Relaxed crystal structures

NdCu3Al2 (Cmmm), relaxed in r2SCAN:
{"group": "Cmmm", "cell": {"a": 5.317, "b": 8.871, "c": 4.147}, "sites": [["Nd", "2a", 0, 0, 0], ["Cu", "4i", 0, 0.3377, 0], ["Cu", "2c", 0.5, 0, 0.5], ["Al", "4f", 0.25, 0.25, 0.5]]}

Mg2CuIn (Fm-3m), relaxed in r2SCAN:
{"group": "Fm-3m", "cell": {"a": 6.682}, "sites": [["Cu", "4a", 0, 0, 0], ["Mg", "8c", 0.25, 0.25, 0.25], ["In", "4b", 0.5, 0.5, 0.5]]}

Mg2CuIn (P4/mmm), relaxed in r2SCAN:
{"group": "P4/mmm", "cell": {"a": 3.168, "c": 7.497}, "sites": [["Cu", "1a", 0, 0, 0], ["In", "1b", 0, 0, 0.5], ["Mg", "2h", 0.5, 0.5, 0.2037]]}

Mg2Cu2ZnGe (C2/m), relaxed in r2SCAN:
{"group": "C2/m", "cell": {"a": 8.663, "b": 5.06, "c": 5.134, "beta": 126.03}, "sites": [["Mg", "4i", 0.3796, 0, 0.1277], ["Cu", "4f", 0.25, 0.25, 0.5], ["Zn", "2a", 0, 0, 0], ["Ge", "2c", 0, 0, 0.5]]}

MgCuGa (Cmcm), relaxed in r2SCAN:
{"group": "Cmcm", "cell": {"a": 5.063, "b": 8.706, "c": 8.288}, "sites": [["Mg", "8f", 0, 0.3365, 0.0661], ["Ga", "4a", 0, 0, 0], ["Ga", "4c", 0, 0.8215, 0.25], ["Cu", "8g", 0.2516, 0.0816, 0.25]]}

Mg2Cu2GaAl (Cmcm), relaxed in r2SCAN:
{"group": "Cmcm", "cell": {"a": 5.082, "b": 8.76, "c": 8.279}, "sites": [["Mg", "8f", 0, 0.3361, 0.0648], ["Al", "4a", 0, 0, 0], ["Ga", "4c", 0, 0.8197, 0.25], ["Cu", "8g", 0.2511, 0.0793, 0.25]]}

Mg2Cu2GaAl (Ama2), relaxed in r2SCAN:
{"group": "Ama2", "cell": {"a": 8.27, "b": 8.798, "c": 5.044}, "sites": [["Mg", "8c", 0.0658, 0.3314, 0], ["Ga", "4a", 0, 0, -0.0165], ["Al", "4b", 0.25, 0.0848, 0.2572], ["Cu", "4b", 0.25, 0.0845, 0.7434], ["Cu", "4b", 0.25, 0.8304, -0.0027]]}
